Relaxed structures from a DFT study of one Cr atom on free-standing monolayer 1H-WSe2 with one Se vacancy in the upper face

They can include metastable forms and reference structures, such as a clean host or a free molecule. Learned potentials proposed many of the starting structures, and made any amorphous part.

A slab (CrSe53W27, net moment 2 μB), relaxed in r2SCAN+rVV10:
81
Lattice="14.8463 8.5715 0 -14.8463 8.5715 0 0 0 17" pbc="T T F"
Se -0.012 17.114 6.635
Se -1.669 2.856 6.732
Se 1.646 2.854 6.733
Se -1.696 14.244 6.705
Se 1.675 14.243 6.704
Se -6.608 5.703 6.809
Se -3.317 5.704 6.799
Se -0.011 5.723 6.778
Se 3.295 5.703 6.799
Se 6.586 5.703 6.809
Se 9.874 5.702 6.787
Se -11.575 8.574 6.756
Se -8.271 8.565 6.806
Se -4.97 8.56 6.813
Se -1.668 8.564 6.796
Se 1.646 8.564 6.796
Se 4.948 8.559 6.813
Se 8.249 8.564 6.806
Se 11.552 8.574 6.756
Se -9.911 11.416 6.8
Se -6.618 11.414 6.808
Se -3.318 11.41 6.794
Se -0.011 11.409 6.778
Se 3.296 11.409 6.793
Se 6.596 11.414 6.808
Se 9.888 11.416 6.801
Se 4.95 14.273 6.787
W -0.009 15.22 8.299
W -1.553 0.948 8.36
W 1.53 0.945 8.36
W -0.011 3.785 8.41
W -1.654 12.382 8.434
W 1.632 12.381 8.433
W -3.284 15.231 8.412
W 3.262 15.23 8.411
W -3.292 3.785 8.452
W 3.27 3.784 8.451
W -8.266 6.659 8.468
W -4.959 6.652 8.475
W -1.662 6.655 8.456
W 1.639 6.655 8.456
W 4.937 6.652 8.475
W 8.244 6.659 8.468
W -9.94 9.512 8.456
W -6.623 9.512 8.477
W -3.312 9.515 8.469
W -0.011 9.513 8.456
W 3.29 9.515 8.469
W 6.601 9.512 8.478
W 9.917 9.512 8.457
W -8.265 12.369 8.473
W -4.958 12.373 8.462
W 4.937 12.373 8.461
W 8.243 12.369 8.473
Se -1.599 2.79 10.087
Se 1.577 2.789 10.086
Se 4.915 2.838 10.127
Se -6.615 5.704 10.138
Se -3.297 5.686 10.126
Se -0.011 5.68 10.103
Se 3.274 5.686 10.126
Se 6.592 5.704 10.138
Se -11.687 8.562 10.07
Se -8.293 8.562 10.134
Se -4.963 8.562 10.138
Se -1.657 8.559 10.126
Se 1.635 8.559 10.126
Se 4.941 8.561 10.138
Se 8.271 8.562 10.134
Se 11.665 8.563 10.071
Se -6.609 11.423 10.136
Se -3.295 11.437 10.12
Se -0.011 11.431 10.107
Se 3.273 11.436 10.12
Se 6.586 11.423 10.136
Se 9.909 11.41 10.127
Se -4.926 14.292 10.109
Se -1.612 14.344 10.067
Se 1.591 14.344 10.067
Se 4.904 14.292 10.108
Cr -0.017 16.9 10.364

A slab (CrSe53W27, net moment 4 μB), relaxed in r2SCAN+rVV10:
81
Lattice="14.8463 8.5715 0 -14.8463 8.5715 0 0 0 17" pbc="T T F"
Cr 13.129 9.559 5.954
Se 0.049 17.11 7.439
Se 1.681 2.819 7.644
Se -1.661 2.93 7.583
Se 11.475 8.539 7.583
Se -11.531 8.581 7.637
Se -1.604 14.271 7.644
Se 1.646 14.26 7.637
Se -6.596 5.718 7.704
Se -3.304 5.731 7.69
Se 0.021 5.723 7.682
Se 3.309 5.703 7.704
Se 6.6 5.703 7.712
Se -8.242 8.571 7.706
Se -4.944 8.574 7.72
Se -1.643 8.569 7.712
Se 1.659 8.567 7.715
Se 4.945 8.56 7.72
Se 8.228 8.561 7.69
Se -9.883 11.424 7.701
Se -6.594 11.417 7.715
Se -3.288 11.419 7.704
Se 0.008 11.412 7.701
Se 3.299 11.417 7.706
Se 6.593 11.419 7.704
Se 9.878 11.436 7.664
Se -4.949 14.257 7.682
Se 4.964 14.273 7.681
W -13.28 9.41 9.236
W 13.256 9.487 9.155
W 0.054 15.361 9.235
W -3.303 3.791 9.32
W 0.018 3.764 9.292
W 3.298 3.78 9.349
W 9.908 9.531 9.32
W -1.628 12.391 9.349
W -3.254 15.239 9.292
W 3.283 15.243 9.305
W -1.639 6.647 9.358
W -8.253 6.664 9.364
W -4.943 6.661 9.374
W 1.658 6.651 9.369
W 4.95 6.651 9.381
W 8.267 6.661 9.358
W -9.915 9.516 9.355
W -6.599 9.517 9.384
W -3.289 9.524 9.381
W 0.008 9.518 9.378
W 3.301 9.522 9.384
W 6.603 9.516 9.374
W -8.243 12.371 9.378
W -4.934 12.376 9.369
W 1.644 12.394 9.355
W 4.945 12.381 9.364
W 8.252 12.375 9.357
Se -1.602 2.735 10.911
Se 1.597 2.721 10.947
Se 11.674 8.586 10.911
Se -1.562 14.394 10.947
Se 0.007 5.645 11.001
Se -6.601 5.705 11.03
Se -3.281 5.672 11.017
Se 3.291 5.673 11.035
Se 6.619 5.71 11.037
Se -1.639 8.549 11.037
Se -11.657 8.554 10.973
Se -8.274 8.564 11.035
Se -4.941 8.564 11.046
Se 1.652 8.555 11.044
Se 4.956 8.563 11.045
Se 8.29 8.571 11.017
Se -9.913 11.41 11.03
Se -6.586 11.429 11.044
Se 0.005 11.445 11.03
Se 3.289 11.449 11.035
Se 6.602 11.429 11.03
Se 9.921 11.411 11.005
Se -3.271 11.45 11.035
Se -4.889 14.308 11.001
Se 4.916 14.301 11.009
Se 1.606 14.384 10.973

A slab (CrSe53W27, net moment 4 μB), relaxed in r2SCAN+rVV10:
81
Lattice="14.8463 8.5715 0 -14.8463 8.5715 0 0 0 17" pbc="T T F"
Cr -0.001 2.024 5.834
Se -0.002 17.123 7.554
Se -1.677 2.844 7.75
Se 1.675 2.842 7.752
Se -6.604 5.715 7.835
Se -3.313 5.717 7.821
Se -0.001 5.728 7.792
Se 3.31 5.717 7.82
Se 6.602 5.715 7.835
Se -11.564 8.582 7.76
Se -8.259 8.574 7.828
Se -4.958 8.572 7.841
Se -1.657 8.571 7.828
Se 1.655 8.571 7.828
Se 4.955 8.571 7.84
Se 8.256 8.574 7.827
Se 11.561 8.581 7.758
Se -9.888 11.431 7.818
Se -6.599 11.425 7.835
Se -3.3 11.422 7.824
Se -0.001 11.413 7.813
Se 3.298 11.422 7.823
Se 6.597 11.425 7.834
Se 9.885 11.431 7.817
Se -4.949 14.28 7.807
Se -1.628 14.265 7.76
Se 1.626 14.264 7.759
Se 4.947 14.28 7.807
W -1.513 0.906 9.346
W 1.509 0.902 9.348
W -0.001 3.782 9.412
W -3.257 15.246 9.427
W 3.255 15.246 9.427
W 0.001 15.341 9.352
W -3.301 3.797 9.476
W 3.298 3.797 9.476
W -8.267 6.668 9.489
W -4.952 6.663 9.501
W -1.651 6.653 9.48
W 1.649 6.653 9.48
W 4.95 6.662 9.501
W 8.264 6.668 9.488
W -9.935 9.527 9.47
W -6.612 9.523 9.503
W -3.301 9.526 9.499
W -0.001 9.52 9.49
W 3.299 9.526 9.499
W 6.61 9.522 9.502
W 9.932 9.527 9.469
W -8.25 12.378 9.497
W -4.94 12.386 9.489
W -1.637 12.39 9.469
W 1.635 12.39 9.469
W 4.939 12.386 9.489
W 8.248 12.378 9.496
Se -1.587 2.763 11.075
Se 1.585 2.762 11.075
Se -0.001 5.662 11.119
Se -11.697 8.578 11.07
Se 11.695 8.58 11.069
Se -0.001 11.44 11.146
Se -4.897 14.311 11.13
Se 4.895 14.31 11.13
Se -1.58 14.375 11.081
Se 1.578 14.374 11.081
Se 4.927 2.844 11.151
Se -6.613 5.715 11.16
Se -3.288 5.69 11.153
Se 3.286 5.69 11.153
Se 6.611 5.715 11.16
Se -8.294 8.573 11.152
Se -4.955 8.571 11.166
Se -1.648 8.558 11.154
Se 1.646 8.558 11.154
Se 4.953 8.571 11.166
Se 8.292 8.573 11.152
Se -6.594 11.435 11.161
Se -3.282 11.45 11.154
Se 3.28 11.45 11.153
Se 6.592 11.434 11.161
Se 9.917 11.416 11.15

A slab (CrSe53W27, net moment 2 μB), relaxed in r2SCAN+rVV10:
81
Lattice="14.8463 8.5715 0 -14.8463 8.5715 0 0 0 17" pbc="T T F"
Se -0.001 0.018 6.634
Se -1.657 2.869 6.731
Se 1.655 2.869 6.731
Se -11.506 8.562 6.705
Se 11.504 8.562 6.706
Se -4.954 2.862 6.784
Se 4.952 2.862 6.784
Se -6.59 5.715 6.797
Se -3.298 5.713 6.799
Se -0.001 5.722 6.789
Se 3.296 5.713 6.799
Se 6.588 5.715 6.797
Se 9.883 5.704 6.778
Se -8.234 8.573 6.79
Se -4.939 8.574 6.81
Se -1.648 8.578 6.81
Se 1.646 8.578 6.81
Se 4.937 8.574 6.81
Se 8.232 8.573 6.79
Se -6.597 11.426 6.798
Se -3.29 11.434 6.803
Se -0.001 11.437 6.804
Se 3.287 11.434 6.803
Se 6.595 11.426 6.798
Se -1.633 14.295 6.752
Se 1.631 14.295 6.752
Se 4.961 14.276 6.778
W -13.196 9.465 8.322
W 13.194 9.465 8.322
W -3.291 3.789 8.443
W -0.001 3.782 8.413
W 3.289 3.789 8.443
W -11.556 6.688 8.407
W 11.554 6.689 8.407
W -9.91 9.519 8.436
W 9.908 9.519 8.436
W -0.001 15.359 8.372
W 6.597 3.808 8.46
W -8.248 6.668 8.454
W -4.943 6.662 8.471
W -1.648 6.661 8.466
W 1.647 6.661 8.466
W 4.941 6.662 8.47
W 8.246 6.668 8.454
W -6.598 9.525 8.468
W -3.293 9.534 8.476
W -0.001 9.533 8.476
W 3.291 9.534 8.476
W 6.596 9.525 8.468
W -4.946 12.385 8.46
W -1.641 12.413 8.457
W 1.639 12.413 8.457
W 4.944 12.385 8.46
W 8.247 12.38 8.46
Se -1.607 2.754 10.067
Se 1.605 2.753 10.067
Se -9.922 5.733 10.102
Se -6.603 5.713 10.127
Se -3.289 5.686 10.126
Se -0.001 5.674 10.11
Se 3.287 5.686 10.126
Se 6.601 5.713 10.127
Se 9.919 5.733 10.102
Se -11.614 8.563 10.076
Se -8.267 8.573 10.118
Se -4.947 8.572 10.136
Se -1.647 8.568 10.138
Se 1.645 8.568 10.138
Se 4.944 8.572 10.136
Se 8.265 8.573 10.118
Se 11.612 8.563 10.076
Se -9.909 11.417 10.112
Se -6.597 11.434 10.128
Se 6.595 11.434 10.128
Se 9.907 11.417 10.112
Se -3.287 11.457 10.13
Se -0.001 11.458 10.13
Se 3.285 11.457 10.13
Se -1.612 14.394 10.077
Se 1.61 14.394 10.077
Cr 0 0.236 10.366

A slab (CrSe53W27, net moment 2 μB), relaxed in r2SCAN+rVV10:
81
Lattice="14.8463 8.5715 0 -14.8463 8.5715 0 0 0 17" pbc="T T F"
Se -11.303 8.447 6.637
Se 11.3 8.446 6.637
Se -0.001 0.054 6.838
Se -1.642 2.87 6.923
Se 1.64 2.87 6.925
Se -6.553 5.706 6.89
Se -3.276 5.72 6.918
Se 3.274 5.719 6.919
Se 6.552 5.705 6.891
Se -0.001 5.838 6.851
Se -8.144 8.549 6.861
Se 8.142 8.549 6.862
Se -4.895 8.574 6.911
Se -1.642 8.609 6.946
Se 1.64 8.609 6.946
Se 4.893 8.573 6.911
Se -9.88 11.431 6.867
Se -6.591 11.41 6.887
Se 3.276 11.449 6.912
Se 6.589 11.41 6.886
Se 9.878 11.43 6.866
Se -3.278 11.45 6.912
Se -0.001 11.462 6.935
Se -5.012 14.227 6.862
Se 5.011 14.227 6.86
Se -1.621 14.322 6.883
Se 1.62 14.32 6.882
W -12.784 9.332 8.375
W 12.78 9.335 8.375
W -11.482 6.674 8.479
W -8.211 6.652 8.536
W 8.209 6.652 8.537
W 11.48 6.676 8.48
W -9.823 9.489 8.496
W 9.82 9.49 8.496
W -8.248 12.364 8.549
W 8.246 12.364 8.547
W 0.002 15.397 8.515
Cr -0.003 1.69 8.612
W -3.325 3.793 8.55
W 3.323 3.793 8.551
W -0.001 4.092 8.599
W -4.92 6.668 8.577
W -1.632 6.69 8.606
W 1.63 6.69 8.606
W 4.918 6.667 8.578
W -6.555 9.514 8.561
W 6.553 9.514 8.561
W -3.289 9.56 8.596
W -0.001 9.567 8.611
W 3.287 9.559 8.596
W -4.962 12.366 8.56
W -1.649 12.441 8.579
W 1.647 12.441 8.579
W 4.96 12.366 8.559
Se -1.636 2.697 10.154
Se 1.632 2.695 10.154
Se -9.878 5.708 10.191
Se -6.587 5.698 10.218
Se -3.291 5.678 10.243
Se 3.289 5.678 10.244
Se 6.585 5.698 10.219
Se 9.876 5.708 10.192
Se -11.435 8.507 10.23
Se 11.432 8.508 10.231
Se -8.206 8.554 10.203
Se 8.204 8.554 10.204
Se -9.883 11.384 10.2
Se -6.601 11.42 10.228
Se 6.599 11.42 10.227
Se 9.88 11.385 10.199
Se -3.294 11.483 10.25
Se 3.293 11.483 10.249
Se -1.637 14.441 10.179
Se 1.638 14.44 10.18
Se -4.927 8.572 10.25
Se -1.656 8.611 10.27
Se 1.654 8.611 10.27
Se 4.925 8.572 10.251
Se -0.001 11.503 10.255
Se -0.001 5.818 10.363

A slab (CrSe53W27, net moment 2 μB), relaxed in r2SCAN+rVV10:
81
Lattice="14.8463 8.5715 0 -14.8463 8.5715 0 0 0 17" pbc="T T F"
Se 1.656 3.134 6.621
Se -0.014 6.019 6.646
Se 11.385 8.465 6.605
Se -1.626 2.891 6.663
Se -0.053 17.08 6.652
Se 6.58 5.701 6.841
Se -3.303 5.754 6.793
Se 3.32 5.808 6.799
Se -4.972 8.579 6.847
Se 4.954 8.601 6.843
Se 8.206 8.558 6.817
Se -1.679 8.665 6.833
Se 1.679 8.68 6.834
Se -9.897 11.39 6.832
Se -3.328 11.428 6.83
Se 0.002 11.448 6.844
Se 6.612 11.428 6.846
Se 9.897 11.425 6.786
Se -4.992 14.233 6.808
Se -1.655 14.227 6.766
Se 1.701 14.237 6.833
Se -9.862 5.693 6.86
Se -6.599 5.719 6.859
Se -8.286 8.559 6.887
Se -6.626 11.402 6.85
Se 3.323 11.453 6.866
Se -11.65 8.563 7.001
Cr 0.194 1.897 8.046
W 12.991 9.283 8.247
W 0.054 4.244 8.32
W -3.267 3.808 8.399
W 3.342 3.868 8.417
W 9.917 9.49 8.433
W -3.3 15.213 8.421
W 0.012 15.216 8.421
W -6.564 3.789 8.496
W -8.247 6.648 8.546
W -4.927 6.668 8.501
W -1.645 6.736 8.46
W 4.945 6.699 8.502
W 8.243 6.656 8.485
W 1.636 6.763 8.463
W -6.61 9.509 8.529
W 6.605 9.525 8.51
W -3.33 9.554 8.513
W -0.001 9.567 8.508
W 3.327 9.562 8.526
W -8.272 12.364 8.509
W -4.97 12.364 8.502
W -1.669 12.377 8.492
W 1.649 12.378 8.527
W 4.986 12.376 8.537
W -9.917 9.524 8.563
W 3.362 15.142 8.568
W -13.33 8.796 8.803
Se -1.461 2.715 9.843
Se 1.587 2.759 9.881
Se -4.855 2.828 10.105
Se -3.249 5.67 10.116
Se 3.268 5.732 10.129
Se 11.581 8.514 10.123
Se 8.283 8.567 10.141
Se -4.937 14.286 10.134
Se -1.627 14.336 10.117
Se 4.894 2.888 10.172
Se -6.555 5.691 10.173
Se 6.594 5.717 10.16
Se 0.004 5.853 10.189
Se -8.246 8.567 10.208
Se -4.948 8.56 10.186
Se -1.668 8.607 10.161
Se 1.66 8.623 10.172
Se 4.965 8.579 10.189
Se -6.618 11.427 10.18
Se -0.023 11.448 10.184
Se 3.311 11.448 10.203
Se 6.652 11.412 10.185
Se -3.315 11.451 10.18
Se 5.005 14.23 10.241
Se 1.612 14.309 10.181
Se -11.463 8.46 10.395

A slab (CrSe53W27, net moment 2 μB), relaxed in r2SCAN+rVV10:
81
Lattice="14.8463 8.5715 0 -14.8463 8.5715 0 0 0 17" pbc="T T F"
Se 1.741 3.38 6.507
Se -0.08 16.915 6.745
Se -1.585 2.851 6.828
Se -0.029 6.012 6.814
Se 11.469 8.511 6.841
Se 3.364 5.894 6.929
Se -1.709 14.173 6.907
Se -4.934 2.849 6.958
Se -6.598 5.712 7.012
Se -3.296 5.741 6.951
Se 6.605 5.728 6.997
Se -8.275 8.55 7.011
Se -4.968 8.576 7.003
Se 4.98 8.62 7.021
Se 8.247 8.572 7
Se -1.679 8.659 6.997
Se 1.678 8.68 7.001
Se -9.879 11.403 6.962
Se -6.613 11.416 7.001
Se -3.336 11.414 6.996
Se 0 11.434 7.02
Se 3.324 11.44 7.037
Se 6.62 11.423 7.015
Se 1.697 14.196 6.992
Se -4.977 14.256 6.984
Se 4.981 14.258 7.002
Se -11.697 8.585 7.192
Cr 0.541 1.838 7.764
W 0.015 4.169 8.437
W 13.162 9.326 8.436
W 3.319 3.93 8.485
W -3.252 3.797 8.573
W -1.649 6.733 8.621
W 1.642 6.745 8.605
W 9.952 9.503 8.621
W -0.051 15.137 8.56
W -3.283 15.225 8.596
W -6.561 3.792 8.659
W 6.585 3.812 8.651
W -8.254 6.654 8.691
W -4.929 6.663 8.652
W 4.97 6.708 8.67
W 8.254 6.668 8.662
W -9.883 9.511 8.694
W -6.62 9.514 8.674
W -3.331 9.543 8.678
W 6.632 9.531 8.69
W -0.006 9.553 8.68
W 3.332 9.555 8.7
W -4.967 12.368 8.668
W -1.684 12.353 8.664
W 1.651 12.365 8.699
W 4.987 12.375 8.699
W 3.368 15.142 8.709
W -13.476 8.664 9.008
Se 1.55 2.716 9.845
Se -1.499 2.773 10.056
Se -4.851 2.846 10.279
Se 4.863 2.893 10.262
Se -6.561 5.699 10.325
Se -3.256 5.67 10.275
Se 3.267 5.715 10.267
Se 6.606 5.713 10.33
Se 0.006 5.796 10.311
Se 11.666 8.549 10.278
Se -4.961 8.554 10.336
Se -1.67 8.591 10.333
Se 1.659 8.593 10.332
Se 8.315 8.575 10.324
Se -6.627 11.43 10.333
Se -4.923 14.297 10.304
Se -1.651 14.304 10.297
Se 1.605 14.325 10.336
Se -8.244 8.568 10.36
Se 4.98 8.582 10.363
Se -3.329 11.434 10.352
Se -0.023 11.434 10.356
Se 3.317 11.443 10.374
Se 6.659 11.424 10.356
Se 4.998 14.24 10.392
Se -11.479 8.486 10.493

A slab (CrSe53W27), relaxed in r2SCAN+rVV10:
81
Lattice="14.8463 8.5715 0 -14.8463 8.5715 0 0 0 17" pbc="T T F"
Se 1.646 3.048 6.737
Se -11.386 8.475 6.737
Se -4.952 2.86 6.925
Se -1.666 2.896 6.87
Se 4.995 2.885 6.855
Se -6.578 5.715 6.924
Se -3.3 5.728 6.926
Se 6.619 5.739 6.906
Se 9.904 5.719 6.923
Se -0.008 5.775 6.895
Se 3.332 5.779 6.878
Se -8.178 8.569 6.88
Se -4.924 8.574 6.921
Se -1.645 8.584 6.926
Se 1.661 8.591 6.923
Se 4.965 8.594 6.921
Se 8.247 8.581 6.92
Se 11.528 8.56 6.875
Se -6.567 11.434 6.906
Se -3.294 11.422 6.918
Se 0 11.424 6.923
Se 3.311 11.421 6.926
Se 6.612 11.427 6.928
Se 1.676 14.25 6.868
Se -1.676 14.271 6.868
Se 4.995 14.25 6.896
Se -14.699 8.654 7.097
Cr 2.147 1.242 8.185
W -0.043 3.858 8.524
W 3.325 3.857 8.501
W -9.848 9.526 8.502
W 3.317 15.18 8.525
W -1.735 1.013 8.565
W -6.592 3.814 8.593
W -3.3 3.817 8.582
W 6.619 3.822 8.553
W -8.236 6.678 8.571
W -4.94 6.679 8.594
W -1.642 6.681 8.589
W 1.666 6.674 8.57
W 4.965 6.687 8.577
W 8.256 6.679 8.584
W 11.562 6.675 8.573
W -6.574 9.529 8.578
W -3.292 9.529 8.597
W 0.006 9.528 8.592
W 3.315 9.527 8.594
W 6.608 9.529 8.597
W 9.896 9.523 8.581
W -4.935 12.383 8.584
W -1.652 12.379 8.579
W 1.656 12.376 8.582
W 4.963 12.382 8.59
W 0.004 15.125 8.556
W -14.382 8.82 9.571
Se 1.631 2.808 10.113
Se -11.604 8.582 10.117
Se 4.949 2.86 10.178
Se -9.889 5.731 10.236
Se 0.019 5.715 10.235
Se 3.313 5.702 10.226
Se 6.608 5.713 10.239
Se 9.912 5.723 10.241
Se -8.254 8.592 10.226
Se -6.596 11.439 10.239
Se -4.944 2.858 10.252
Se -1.624 2.874 10.255
Se -6.598 5.728 10.252
Se -3.291 5.718 10.256
Se -4.943 8.581 10.261
Se -1.64 8.576 10.262
Se 1.661 8.567 10.251
Se 4.96 8.573 10.261
Se 8.26 8.574 10.26
Se 11.573 8.571 10.258
Se -3.292 11.437 10.258
Se 0.001 11.433 10.251
Se 3.305 11.433 10.257
Se 6.606 11.436 10.263
Se -1.639 14.305 10.256
Se 1.673 14.299 10.254

A slab (CrSe53W27, net moment 2 μB), relaxed in r2SCAN+rVV10:
81
Lattice="14.8463 8.5715 0 -14.8463 8.5715 0 0 0 17" pbc="T T F"
Se -1.639 3.049 6.604
Se 9.627 5.573 6.646
Se -1.886 14.141 6.621
Se 0.028 0.076 6.653
Se 11.53 8.533 6.663
Se -4.945 2.858 6.785
Se 1.698 2.89 6.765
Se -6.591 5.702 6.846
Se 3.285 5.738 6.83
Se 6.503 5.692 6.833
Se -3.308 5.756 6.817
Se 0.024 5.776 6.808
Se -11.479 8.55 6.833
Se -4.972 8.551 6.842
Se -1.647 8.593 6.841
Se 1.658 8.608 6.85
Se 4.931 8.586 6.847
Se 8.212 8.553 6.793
Se -6.678 11.347 6.834
Se -9.914 11.416 6.843
Se -3.37 11.363 6.799
Se 0.034 11.446 6.832
Se -9.861 5.693 6.859
Se -8.257 8.537 6.865
Se 6.594 11.425 6.859
Se 3.291 11.467 6.886
Se 1.605 14.378 7.001
Cr -1.546 16.025 8.046
W -1.544 1.249 8.247
W -3.648 14.972 8.32
W -3.26 3.808 8.433
W 0.021 3.821 8.421
W -13.171 9.523 8.42
W 9.915 9.496 8.399
W -1.679 12.313 8.417
W -6.563 3.788 8.495
W 3.293 3.828 8.491
W 6.561 3.788 8.508
W -8.225 6.636 8.536
W 8.19 6.627 8.459
W -4.946 6.659 8.509
W -1.643 6.675 8.485
W 1.654 6.692 8.502
W 4.907 6.677 8.512
W -9.896 9.524 8.526
W -6.618 9.479 8.525
W -3.33 9.51 8.502
W 3.306 9.54 8.529
W 6.608 9.502 8.501
W 0.003 9.552 8.509
W -5.039 12.343 8.463
W 4.965 12.388 8.545
W -11.433 6.659 8.567
W 1.639 12.397 8.562
W 0.564 15.717 8.804
Se 11.764 8.478 9.842
Se -1.597 14.388 9.881
Se 1.617 2.811 10.117
Se -1.583 2.855 10.123
Se -3.278 5.684 10.14
Se 0.006 5.702 10.134
Se 8.311 8.549 10.116
Se -3.33 11.445 10.129
Se 9.969 11.361 10.105
Se 4.92 2.865 10.183
Se -9.821 5.692 10.241
Se -6.558 5.675 10.185
Se 3.271 5.716 10.18
Se 6.558 5.711 10.161
Se -8.259 8.55 10.202
Se -11.586 8.591 10.18
Se -4.948 8.552 10.189
Se -1.654 8.572 10.16
Se 1.641 8.588 10.18
Se 4.959 8.575 10.185
Se -6.638 11.392 10.172
Se 3.304 11.428 10.207
Se 6.64 11.401 10.173
Se -0.054 11.458 10.172
Se -5.067 14.212 10.189
Se 1.788 14.267 10.396

A slab (CrSe53W27, net moment 2 μB), relaxed in r2SCAN+rVV10:
81
Lattice="14.8463 8.5715 0 -14.8463 8.5715 0 0 0 17" pbc="T T F"
Se 14.834 8.564 6.636
Se -1.66 2.9 6.708
Se 11.538 8.575 6.735
Se -1.657 14.274 6.73
Se 1.683 14.255 6.705
Se 1.654 2.841 6.752
Se -4.952 2.86 6.787
Se 4.945 2.855 6.806
Se -9.88 5.71 6.78
Se -6.595 5.72 6.8
Se -3.306 5.728 6.792
Se 0.005 5.734 6.779
Se 3.303 5.705 6.803
Se 6.597 5.711 6.812
Se 9.893 5.713 6.791
Se -11.562 8.585 6.754
Se -8.256 8.58 6.804
Se -4.954 8.581 6.812
Se -1.653 8.582 6.798
Se 1.657 8.573 6.799
Se 4.956 8.564 6.812
Se 8.253 8.573 6.801
Se -6.603 11.43 6.812
Se -3.298 11.432 6.8
Se 0.001 11.425 6.784
Se 3.308 11.417 6.791
Se 6.605 11.422 6.799
W -1.592 0.987 8.326
W 0.051 15.264 8.321
W 1.546 0.899 8.373
W -3.287 3.805 8.438
W -0.012 3.795 8.408
W 11.575 6.682 8.415
W 9.923 9.529 8.445
W -1.634 12.4 8.443
W 1.651 12.395 8.436
W 3.279 15.236 8.409
W -6.594 3.812 8.462
W 3.279 3.788 8.458
W 6.593 3.807 8.477
W -8.251 6.671 8.462
W -4.948 6.67 8.469
W -1.649 6.67 8.455
W 1.651 6.664 8.46
W 4.946 6.658 8.477
W 8.257 6.67 8.468
W -9.927 9.519 8.459
W -6.608 9.527 8.478
W -3.297 9.534 8.472
W 0.004 9.527 8.46
W 3.302 9.524 8.469
W 6.609 9.522 8.473
W -4.942 12.388 8.467
W 4.951 12.382 8.455
Se -1.606 2.808 10.078
Se 1.578 2.774 10.079
Se 4.926 2.845 10.131
Se -4.93 2.856 10.114
Se -9.923 5.728 10.104
Se -6.601 5.716 10.13
Se -3.288 5.701 10.119
Se -0.001 5.688 10.103
Se 3.284 5.692 10.131
Se 6.605 5.715 10.14
Se 9.935 5.737 10.112
Se -11.66 8.555 10.077
Se -8.277 8.571 10.132
Se -4.949 8.576 10.137
Se -1.644 8.572 10.128
Se 1.649 8.569 10.129
Se 4.953 8.571 10.137
Se 8.281 8.578 10.128
Se 11.664 8.587 10.069
Se -6.595 11.436 10.139
Se 0.008 11.446 10.112
Se 3.291 11.446 10.119
Se 6.6 11.435 10.129
Se -3.278 11.454 10.127
Se 1.625 14.348 10.076
Se -1.58 14.376 10.069
Cr -0.197 17.012 10.364

A slab (CrSe53W27), relaxed in r2SCAN+rVV10:
81
Lattice="14.8463 8.5715 0 -14.8463 8.5715 0 0 0 17" pbc="T T F"
Se 1.96 14.072 6.632
Se 0.203 16.945 6.62
Se -1.741 3.119 6.84
Se 1.569 2.795 6.94
Se -9.762 5.684 6.892
Se 9.752 5.689 6.867
Se -3.345 5.896 6.928
Se -11.489 8.575 6.864
Se -8.245 8.61 6.948
Se 11.498 8.634 6.899
Se 3.39 11.331 6.91
Se 0.013 11.433 6.906
Se -1.651 14.343 6.881
Se -4.972 2.938 6.976
Se 4.899 2.874 6.968
Se 3.253 5.69 6.974
Se 6.543 5.718 6.99
Se -6.569 5.767 6.955
Se -0.022 5.78 6.97
Se 4.955 8.53 6.972
Se -1.665 8.646 6.962
Se 1.649 8.576 6.951
Se 8.228 8.584 6.968
Se -4.97 8.672 6.968
Se 6.631 11.407 6.952
Se -6.646 11.457 6.979
Se -3.308 11.496 6.955
W 0.487 15.008 8.314
W 13.41 7.963 8.427
W -13.249 9.337 8.465
W 1.74 12.336 8.528
W 3.383 15.187 8.491
Cr -2.182 1.653 8.593
W -0.069 3.838 8.593
W 3.214 3.768 8.622
W 6.545 3.816 8.648
W -6.614 3.858 8.626
W -3.364 4.052 8.621
W 11.264 6.588 8.588
W -8.218 6.698 8.606
W 1.632 6.694 8.632
W 8.216 6.673 8.645
W -4.963 6.782 8.637
W -1.687 6.753 8.629
W -9.926 9.52 8.604
W 3.315 9.493 8.623
W 6.591 9.513 8.641
W -6.632 9.568 8.641
W -3.31 9.613 8.633
W 0.013 9.571 8.608
W 9.851 9.564 8.63
W -4.984 12.434 8.63
W -1.607 12.446 8.564
W 4.984 12.365 8.588
W 4.897 6.646 8.652
Se -1.484 14.528 10.094
Se 1.509 2.661 10.189
Se -9.866 5.717 10.234
Se -11.642 8.493 10.195
Se 11.634 8.624 10.235
Se 0.038 11.503 10.233
Se 1.797 14.248 10.226
Se 4.871 2.838 10.29
Se -4.969 2.938 10.28
Se -0.023 5.747 10.27
Se 3.229 5.669 10.304
Se 6.549 5.717 10.314
Se -6.601 5.77 10.294
Se -3.339 5.884 10.335
Se -8.291 8.589 10.291
Se 1.638 8.598 10.294
Se 4.937 8.554 10.311
Se 8.246 8.592 10.318
Se -4.964 8.675 10.311
Se -1.645 8.659 10.288
Se 3.333 11.413 10.256
Se 6.596 11.442 10.287
Se -6.632 11.459 10.306
Se -3.255 11.545 10.27
Se -1.729 3.091 10.357
Se 9.815 5.707 10.38
